Relaxed structures from a DFT study of randomly placed Si atoms on Ta sites in TaC (Fm-3m); 5.8 per 100 lattice sites, or 12% of the Ta sites

They can include metastable forms, forms that only their symmetry keeps from distorting, and reference structures, such as a clean host or a free molecule. Many lattices were held, and may come from another functional. Learned potentials proposed many of the starting structures, and made any amorphous part.

A periodic cell (104 C, 12 Si and 92 Ta atoms), relaxed in PBEsol with the lattice free:
208
Lattice="6.6301 -8.8424 6.6192 -11.0357 -6.6231 -0.0029 4.4149 -6.6287 -11.0226" pbc="T T T"
C -2.21 -8.831 -8.915
C -4.405 -15.573 -8.824
C -2.212 -13.259 -8.821
Ta 0.01 -13.254 -8.819
Ta -4.416 -13.24 -8.824
Ta 2.222 -11.064 -8.839
C -4.413 -11.046 -8.824
Ta -2.207 -11.039 -8.796
C 0.014 -11.04 -8.825
Ta -0.001 -8.835 -8.821
Ta 4.408 -8.835 -8.815
C 2.199 -8.733 -8.818
Si 2.214 -6.623 -8.836
C 4.289 -6.63 -8.818
C 6.635 -11.04 -6.74
C 2.207 -6.623 -6.745
Ta -2.181 -17.669 -6.604
C 0.012 -17.672 -6.618
Ta -4.41 -15.454 -6.619
C -2.197 -15.462 -6.625
Ta 0.015 -15.475 -6.641
C 2.231 -15.476 -6.633
C -4.41 -13.253 -6.63
C 0.006 -13.258 -6.612
Ta 2.215 -13.258 -6.615
C 4.423 -13.269 -6.608
Ta -2.208 -13.237 -6.623
Ta 6.62 -13.238 -6.606
Ta 4.42 -11.065 -6.595
C -6.622 -11.029 -6.609
Ta -4.403 -11.042 -6.598
C -2.205 -11.036 -6.596
Ta -0.005 -11.046 -6.61
C 2.208 -11.045 -6.62
Ta -2.205 -8.84 -6.609
Ta 2.193 -8.84 -6.62
C 4.409 -8.841 -6.606
Ta -0.014 -6.631 -6.605
Ta 4.43 -6.618 -6.586
Ta 2.195 -4.4 -6.599
C -0.007 -8.839 -6.468
C -4.415 -8.831 -6.432
C 0.006 -19.879 -4.412
Ta 2.226 -19.905 -4.433
C -2.2 -17.676 -4.4
Ta -0.012 -17.673 -4.405
C 2.344 -17.681 -4.407
Si 4.42 -17.68 -4.415
C 6.518 -17.68 -4.396
C 4.438 -15.6 -4.404
C -4.419 -15.471 -4.411
Ta -2.205 -15.469 -4.408
C 0.009 -15.468 -4.414
Ta 2.229 -15.456 -4.412
Ta 6.63 -15.458 -4.404
Ta -4.425 -13.256 -4.429
Ta 0.009 -13.27 -4.416
C 2.218 -13.258 -4.391
Ta 4.425 -13.253 -4.403
C 6.627 -13.265 -4.407
Ta 8.82 -13.264 -4.407
Ta -6.623 -11.081 -4.402
Ta -2.214 -11.075 -4.426
Ta 2.201 -11.054 -4.391
Ta 6.636 -11.07 -4.405
C 4.423 -11.046 -4.4
C -4.415 -10.946 -4.399
C -0.014 -10.94 -4.401
Si 0.003 -8.843 -4.356
C 2.063 -8.831 -4.391
Ta 4.412 -8.827 -4.395
C 0.002 -6.75 -4.403
C -4.425 -6.587 -4.408
Ta -2.189 -6.593 -4.416
Ta 2.211 -6.621 -4.384
C 4.404 -6.642 -4.391
Ta -0.007 -4.41 -4.394
C 2.198 -4.411 -4.399
C 8.838 -15.484 -4.322
C -2.208 -13.253 -4.254
Si -4.404 -8.851 -4.315
C -6.493 -8.825 -4.299
C -2.28 -8.845 -4.285
Si -6.565 -8.812 -2.272
C -4.436 -8.829 -2.309
C -0.109 -8.844 -2.327
Ta 0.015 -19.877 -2.198
Ta -2.186 -17.676 -2.202
C 0.01 -17.671 -2.201
Ta 2.208 -17.679 -2.177
Ta 0.011 -15.461 -2.191
C 2.219 -15.467 -2.206
Ta 4.409 -15.474 -2.186
C 6.749 -15.48 -2.199
Ta -4.419 -15.441 -2.195
C -2.201 -15.334 -2.202
C 8.84 -13.362 -2.195
C -0.109 -13.255 -2.205
Ta 2.209 -13.253 -2.187
C 4.405 -13.264 -2.202
Ta 6.617 -13.271 -2.191
C -4.296 -13.245 -2.21
Si -2.192 -13.184 -2.152
Ta -4.465 -11.077 -2.204
Ta 0.047 -11.07 -2.192
Ta 4.403 -11.053 -2.204
C 2.212 -11.05 -2.185
C 6.63 -11.048 -2.203
C -6.633 -10.927 -2.202
Si -2.145 -8.912 -2.248
C -8.688 -8.834 -2.215
Ta 2.208 -8.845 -2.173
C 4.402 -8.836 -2.192
C -6.624 -6.735 -2.208
C -2.209 -6.741 -2.205
Ta -4.402 -6.592 -2.19
Ta -0.007 -6.599 -2.195
C 2.206 -6.639 -2.202
Ta 4.408 -6.633 -2.195
Ta -2.195 -4.418 -2.171
C 0.006 -4.414 -2.214
Ta 2.208 -4.432 -2.204
Ta -0.008 -2.225 -2.207
C -2.202 -11.045 -2.132
C -2.193 -8.959 -0.162
C -2.206 -13.127 -0.117
Si -2.198 -11.028 -0.111
C -6.617 -8.836 -0.137
C -2.2 -17.66 -0.005
Ta 0.009 -17.67 -0.014
C -4.407 -15.46 0.005
Ta -2.2 -15.476 0.001
C 0.005 -15.466 0.009
Ta 2.21 -15.471 -0.003
C 4.418 -15.49 0.007
Ta 0.023 -13.255 0.016
Ta 4.425 -13.283 0
C 6.625 -13.26 0.018
Ta -4.435 -13.241 0.007
Ta 6.637 -11.051 0.014
Ta -6.62 -11.048 -0.009
C -4.306 -11.031 -0.013
C -0.094 -11.041 -0.004
Ta 2.212 -11.041 0.008
C 4.42 -11.044 0.01
Ta -8.822 -8.818 -0.005
Ta -4.419 -8.831 -0.009
Ta 0.022 -8.839 0.025
Ta 4.417 -8.815 -0.007
Ta 2.216 -6.651 0
C -8.823 -6.627 0.003
Ta -6.624 -6.638 -0.006
C -4.417 -6.636 -0.007
Ta -2.209 -6.615 -0.012
C 0.003 -6.643 0.003
C 4.411 -6.625 -0.004
Ta -4.404 -4.436 -0.009
C -2.21 -4.421 0.01
Ta -0.019 -4.429 -0.031
C -6.612 -4.284 -0.005
Ta -2.206 -2.216 -0.003
C -0.003 -2.21 -0.002
C 2.208 -4.416 0.129
C 2.222 -13.248 0.167
C 2.221 -8.847 0.176
C -2.192 -11.044 2.038
Ta -2.222 -17.666 2.2
Ta -4.38 -15.457 2.204
C -2.206 -15.464 2.207
Ta -0.027 -15.432 2.206
Si 2.215 -13.387 2.211
C -4.396 -13.256 2.2
Ta -2.192 -13.253 2.21
C 4.284 -13.268 2.228
C 0.132 -13.243 2.213
Ta -4.381 -11.052 2.183
Ta 4.438 -11.103 2.223
C -6.734 -11.022 2.205
Ta -0.004 -11.047 2.19
C 2.215 -10.979 2.213
C 6.636 -11.05 2.212
Ta -6.602 -8.841 2.195
C -4.391 -8.84 2.173
Ta -2.186 -8.832 2.195
C 0.148 -8.85 2.202
C -2.197 -6.627 2.197
Ta 0.01 -6.644 2.208
Ta 4.431 -6.58 2.179
C 2.214 -6.536 2.21
C 0.121 -4.413 2.203
Si 2.19 -4.437 2.191
Si 2.272 -8.966 2.26
C 4.307 -8.838 2.295
C 2.224 -13.263 4.268
C 2.322 -8.84 4.298
Si 4.377 -8.817 4.277
Ta -2.201 -15.46 4.416
C -2.193 -13.258 4.394
Ta -4.393 -13.246 4.397
Ta 0.003 -13.245 4.401
Ta -2.211 -11.063 4.392
Ta 2.217 -11.086 4.425
C 4.426 -10.937 4.425
Ta 0.018 -8.837 4.396
C 6.458 -8.841 4.405
C 4.421 -6.756 4.404
C 0.008 -11.045 4.524
Ta -4.385 -15.458 6.601

A periodic cell (104 C, 12 Si and 92 Ta atoms), relaxed in PBEsol with the lattice free:
208
Lattice="-11.0387 -0.0042 -6.6187 -4.4119 8.8096 8.8246 4.4241 8.8248 -8.8336" pbc="T T T"
C -6.61 8.817 -13.255
Ta -4.384 8.814 -13.252
C -6.623 6.612 -11.033
Ta -4.397 6.602 -11.018
Ta -6.617 8.83 -11.021
Ta -2.195 8.806 -11.044
C 0.017 8.819 -11.038
Ta -8.813 11.027 -11.027
C -6.61 11.03 -11.042
Ta -4.408 11.033 -11.034
C -4.408 8.824 -10.899
Ta -8.834 4.408 -8.855
C 2.213 8.827 -8.853
Ta -6.633 11.019 -8.86
C -6.618 4.403 -8.832
C -8.826 6.617 -8.837
Ta -6.594 6.602 -8.818
Ta -2.208 6.596 -8.831
C -4.398 6.744 -8.827
Ta -8.834 8.82 -8.813
C -6.5 8.821 -8.805
C -2.328 8.81 -8.829
Ta -0.008 8.808 -8.819
C -8.833 11.019 -8.822
Ta -2.176 11.042 -8.824
Ta -8.801 13.218 -8.847
Si -4.409 8.898 -8.75
C -4.413 10.932 -8.718
C -6.602 13.22 -8.712
Ta -4.421 6.575 -6.658
Ta -8.806 2.188 -6.637
C -6.603 2.195 -6.622
C -8.827 4.41 -6.62
Ta -6.613 4.401 -6.628
C -4.313 4.412 -6.62
Si -2.106 4.38 -6.565
Ta -8.82 6.633 -6.632
C -6.616 6.611 -6.615
Ta 0.009 6.635 -6.632
C 2.214 6.603 -6.622
C -8.831 8.815 -6.62
Ta -6.647 8.798 -6.589
Ta -2.168 8.818 -6.643
C 0.002 8.821 -6.627
Ta 2.195 8.809 -6.633
C -4.411 8.918 -6.632
Ta -8.837 11.002 -6.618
Si -4.48 10.99 -6.616
C -2.309 11.02 -6.619
Ta 0.003 11.017 -6.637
C 2.212 11.03 -6.644
C -6.538 11.108 -6.603
C -4.503 13.087 -6.619
C -8.687 13.213 -6.62
Si -6.553 13.152 -6.612
Ta -2.199 13.228 -6.63
C -6.598 15.281 -6.62
Ta -8.809 15.425 -6.637
C -2.202 6.468 -6.529
C -2.205 4.393 -4.526
Si -2.274 6.628 -4.49
Si -4.333 8.817 -4.502
C -4.412 10.883 -4.513
C -6.602 13.205 -4.512
Ta -11.035 2.211 -4.393
C -8.826 2.197 -4.407
Ta -6.619 2.198 -4.429
C -4.303 2.211 -4.424
C -11.04 4.407 -4.414
Ta -8.817 4.419 -4.387
C -6.612 4.408 -4.414
Ta -4.424 4.394 -4.43
Ta 0.032 4.412 -4.407
Ta -11.032 6.597 -4.427
C -8.819 6.625 -4.411
Ta -6.615 6.631 -4.407
C -0.139 6.611 -4.429
Ta 2.206 6.592 -4.424
C -4.32 6.737 -4.436
C -2.299 8.697 -4.429
Ta -8.808 8.821 -4.424
C -6.51 8.815 -4.403
Ta 0.008 8.809 -4.434
C 2.207 8.815 -4.416
Ta -10.995 11.033 -4.415
C -8.829 11.007 -4.408
Ta -6.645 10.995 -4.367
Ta -2.207 11.041 -4.414
C 0.004 11.026 -4.426
C -11.041 13.217 -4.415
Ta -8.815 13.202 -4.392
Ta -4.407 13.231 -4.387
C -2.2 13.225 -4.43
Ta 0.019 13.244 -4.428
Ta -11.037 15.401 -4.415
C -8.817 15.42 -4.423
Ta -6.598 15.424 -4.408
C -4.394 15.418 -4.426
C -11.145 8.824 -4.317
C -2.207 2.209 -2.396
C -2.215 6.618 -2.358
C -13.141 8.822 -2.301
Si -11.086 8.819 -2.271
C -4.413 8.819 -2.346
C -6.629 2.205 -2.212
Ta -4.416 2.201 -2.214
Ta -0.01 2.195 -2.224
Ta -11.037 4.398 -2.201
C -8.834 4.407 -2.199
Ta -6.631 4.432 -2.197
C -4.41 4.413 -2.233
Ta -2.204 4.419 -2.217
C -0.002 4.408 -2.215
Ta -8.826 6.613 -2.193
C -6.622 6.626 -2.21
Ta -4.414 6.629 -2.179
Ta -0.021 6.618 -2.219
C -11.04 6.717 -2.215
C -8.971 8.813 -2.214
Ta -6.595 8.825 -2.219
Ta -2.225 8.822 -2.191
C -0.001 8.815 -2.214
C -11.053 10.896 -2.212
Ta -8.803 11.01 -2.196
Ta -4.42 10.999 -2.202
C -2.211 11.014 -2.227
Ta -0.011 11.011 -2.21
Ta -11.029 13.213 -2.221
C -8.822 13.213 -2.188
Ta -6.612 13.194 -2.2
C -4.417 13.205 -2.206
Ta -2.221 13.213 -2.217
C 0.007 13.231 -2.207
C -6.616 15.406 -2.199
Ta -4.414 15.414 -2.207
C -2.197 15.429 -2.22
Ta 0.012 15.452 -2.237
C -6.612 11.011 -2.018
C -11.035 8.816 -0.137
C -4.415 2.203 -0.009
Ta -2.227 2.212 -0.028
C 0.002 2.206 -0.006
Ta -8.837 4.432 -0.019
C -6.631 4.42 0.01
Ta -4.411 4.428 -0.019
C -2.208 4.416 -0.019
Ta -0.012 4.416 -0.02
C -13.235 6.602 -0.003
Ta -11.025 6.62 0.008
C -8.823 6.616 0.007
Ta -6.615 6.616 -0.003
C -4.414 6.629 0.007
Ta -2.212 6.63 -0.006
C 0.002 6.62 -0.008
Ta -13.257 8.812 -0.004
Ta -8.805 8.814 0.001
Ta -4.4 8.81 -0.036
Ta 0.001 8.829 -0.006
C -13.238 11.009 -0.008
Ta -11.035 11.009 0.001
C -8.726 11.017 0.008
Ta -2.199 11.004 -0.036
C 0.002 11.02 0
Ta -8.808 13.21 0.008
Ta -4.399 13.224 -0.022
C -2.195 13.213 0.003
Ta -0.005 13.204 0.018
C -4.419 15.42 -0.006
Ta -2.213 15.427 0
C 0.013 15.418 -0.013
C -2.206 8.822 0.137
C -6.601 8.942 0.138
Si -6.546 11.023 0.107
C -4.487 11.011 0.09
C -6.606 13.1 0.129
C -4.432 4.416 2.196
Ta -2.223 4.417 2.192
Ta -8.823 6.63 2.2
Ta -4.413 6.634 2.194
C -2.199 6.735 2.2
C -6.617 6.787 2.206
Ta -15.427 8.801 2.168
C -13.221 8.798 2.207
Ta -11.024 8.808 2.2
C -8.718 8.814 2.205
Si -6.63 8.891 2.214
C -4.337 8.908 2.202
Si -4.436 10.945 2.203
C -2.338 10.927 2.206
Ta -8.87 11.024 2.2
C -6.522 11.006 2.216
C -4.483 13.111 2.204
Ta -2.209 13.216 2.213
Si -2.225 8.896 2.266
C -6.606 8.929 4.27
Si -6.553 11.005 4.317
C -4.508 11.008 4.306
C -2.203 4.41 4.397
Ta -6.614 6.594 4.4
C -4.418 6.618 4.396
Ta -2.217 6.603 4.413
C -11.035 8.805 4.4
Ta -8.846 8.81 4.406
Ta -4.403 8.805 4.431
Ta -2.224 11.06 4.433
C -2.192 13.225 4.395
Ta -6.61 8.817 6.608
C -4.416 8.819 6.608

A periodic cell (104 C, 12 Si and 92 Ta atoms), relaxed in PBEsol with the lattice free:
208
Lattice="0.0027 -8.8324 8.8218 -4.4043 8.8421 8.8302 -13.2302 -2.2127 -2.2142" pbc="T T T"
C -8.827 -2.191 -0.159
Ta -13.214 -4.421 -0.003
Ta -11.036 -2.235 -0.007
C -13.228 -2.073 -0.028
Ta -8.815 0.006 0.023
Ta -4.428 0.002 -0.001
C -13.229 0.005 2.026
C -13.233 -4.428 2.195
Ta -11.034 -4.418 2.187
Ta -13.216 -2.205 2.217
C -11.017 -2.202 2.199
Ta -8.83 -2.209 2.167
C -6.624 -2.213 2.194
Ta -4.413 -2.192 2.186
C -2.199 -2.199 2.205
Ta -11.036 0.009 2.204
Ta -6.606 -0.003 2.177
C -4.397 0.004 2.219
Ta -2.192 0.015 2.204
C -15.418 2.207 2.198
Ta -13.206 2.209 2.212
C -11.026 2.201 2.221
Ta -8.837 2.198 2.197
C -6.607 2.215 2.217
Ta -4.401 2.202 2.221
C -8.82 -4.418 2.324
C -8.811 -0.005 2.341
Ta -11.039 -6.654 4.389
C -8.823 -6.512 4.414
Ta -13.202 -4.393 4.388
C -10.888 -4.424 4.416
Si -8.823 -4.423 4.414
C -6.751 -4.423 4.401
Ta -4.405 -4.419 4.432
C -2.203 -4.421 4.412
C -13.23 -2.207 4.42
Ta -11.03 -2.201 4.41
C -8.816 -2.211 4.391
Ta -6.592 -2.198 4.424
C -4.4 -2.213 4.406
Ta -2.203 -2.216 4.407
Ta -13.217 -0.019 4.365
C -10.886 0.003 4.401
Si -8.804 0.018 4.415
C -6.745 0.014 4.411
Ta -4.407 0 4.428
C -2.204 -0.003 4.414
C -8.815 2.096 4.418
Ta -15.429 2.223 4.37
Ta -11.026 2.199 4.419
Ta -6.604 2.225 4.437
C -4.405 2.204 4.417
Ta -2.199 2.204 4.41
Ta -13.235 4.383 4.426
Ta -8.831 4.424 4.427
C -6.622 4.419 4.418
Ta -4.408 4.401 4.429
C -13.234 -6.627 4.531
C -15.411 0.006 4.508
C -13.225 2.183 4.504
C -8.83 -4.428 6.483
C -8.822 0.013 6.49
C -8.949 -8.886 6.616
Ta -6.609 -8.804 6.63
C -2.201 -6.751 6.617
C -11.121 -6.72 6.626
Ta -8.821 -6.632 6.62
C -6.634 -6.623 6.606
Ta -4.43 -6.63 6.611
C -13.321 -4.537 6.615
Ta -11.046 -4.405 6.629
Ta -6.597 -4.427 6.617
C -4.396 -4.412 6.615
Ta -2.201 -4.441 6.59
Ta -13.212 -2.203 6.608
C -11.022 -2.213 6.611
Ta -8.827 -2.209 6.62
C -6.616 -2.21 6.622
Ta -4.403 -2.201 6.63
C -15.411 -2.044 6.616
Si -15.388 0.025 6.619
Ta -11.032 -0.006 6.61
Ta -6.602 -0.002 6.628
C -4.399 0.005 6.622
Ta -2.186 -0.001 6.643
C -13.332 0.095 6.597
C -15.331 2.115 6.615
Si -13.296 2.161 6.617
C -11.164 2.198 6.612
Ta -8.829 2.238 6.619
Ta -4.381 2.21 6.626
C -13.243 4.273 6.62
Ta -15.439 4.429 6.608
Ta -11.013 4.404 6.633
C -8.818 4.421 6.605
Ta -6.631 4.434 6.613
C -4.417 4.418 6.632
Ta -8.84 6.609 6.628
Ta -4.408 6.636 6.636
C -13.127 -8.759 6.695
Si -11.065 -8.821 6.679
Si -13.182 -6.687 6.651
C -2.184 -2.227 6.757
C -6.615 2.224 6.764
Si -13.16 -8.792 8.746
C -11.108 -8.823 8.719
C -2.192 -8.831 8.706
C -13.212 -6.722 8.737
C -15.418 0.011 8.723
C -13.221 2.208 8.709
C -6.628 -8.838 8.812
C -8.809 -6.625 8.813
Ta -6.608 -6.633 8.802
C -4.39 -6.617 8.83
Ta -2.213 -6.635 8.812
Ta -13.191 -4.415 8.838
C -11.006 -4.403 8.812
Ta -8.818 -4.418 8.818
C -6.612 -4.403 8.832
Ta -4.428 -4.404 8.804
C -2.071 -4.382 8.822
Si -2.101 -2.433 8.823
Ta -15.421 -2.219 8.818
C -13.217 -2.217 8.815
Ta -11.008 -2.203 8.803
C -8.806 -2.211 8.815
Ta -6.61 -2.184 8.827
C -4.209 -2.211 8.825
C -11.011 0.004 8.815
Ta -8.811 -0.011 8.822
Ta -4.418 -0.02 8.815
C -6.613 0.158 8.837
Ta -11.022 2.209 8.809
C -8.7 2.213 8.827
Si -6.674 2.232 8.825
C -4.319 2.228 8.832
C -6.603 4.301 8.828
C -15.417 4.427 8.804
Ta -13.23 4.446 8.795
C -11.037 4.425 8.819
Ta -8.836 4.433 8.804
Ta -4.392 4.454 8.823
Ta -11.031 6.636 8.812
C -8.814 6.637 8.825
Ta -6.601 6.64 8.822
C -4.406 6.638 8.836
Ta -4.39 8.801 8.812
Ta -10.997 -6.592 8.856
Ta -13.208 -0.006 8.857
Ta -15.425 2.238 8.86
C -2.179 -2.221 10.897
C -6.61 2.216 10.9
C -2.079 -6.626 11.01
Ta -15.425 -4.409 11.046
C -13.234 -4.412 11.041
Ta -11.041 -4.431 11.005
C -8.811 -4.413 11.035
Ta -6.592 -4.391 11.045
C -4.397 -4.416 11.029
C -15.426 -2.205 11.018
Ta -13.239 -2.207 11.014
Ta -8.805 -2.198 11.018
C -6.606 -2.194 11.022
Ta -4.402 -2.201 11.013
Ta -15.439 -0.003 11.024
C -13.235 0.002 11.032
Ta -11.031 0.012 11.031
C -8.808 0.005 11.025
Ta -6.601 0 11.03
C -4.404 0.009 11.027
Ta -17.626 2.206 11.025
C -15.426 2.209 11.039
Ta -13.227 2.211 11.034
C -11.029 2.216 11.028
Ta -8.835 2.21 11.034
Ta -4.391 2.217 11.036
Ta -11.023 4.414 11.005
C -8.813 4.428 11.038
C -4.403 4.429 11.033
Ta -2.207 -4.435 11.068
Ta -6.612 4.432 11.05
C -11.028 -2.209 11.177
C -15.431 -4.399 13.238
C -11.028 -4.305 13.237
Ta -15.444 -2.193 13.212
C -8.951 -2.211 13.238
Ta -6.599 -2.218 13.221
C -4.4 -2.205 13.233
Ta -17.61 0.003 13.208
Ta -13.244 0.036 13.2
Ta -8.844 0.007 13.237
Ta -11.015 2.208 13.24
C -8.814 2.216 13.236
C -4.407 2.22 13.242
C -13.155 -2.194 13.34
Si -11.098 -2.21 13.284
C -11.042 -0.112 13.251
C -15.428 -0.008 13.342
Ta -4.385 0.019 13.252
Ta -6.607 2.216 13.252
C -6.617 -0.001 13.352
C -11.189 -2.185 15.327
C -15.313 -2.099 15.425
C -6.635 -2.064 15.436
Si -13.248 -2 15.377
C -8.707 0.001 15.44
Si -6.62 0.007 15.428
C -4.527 0.012 15.446
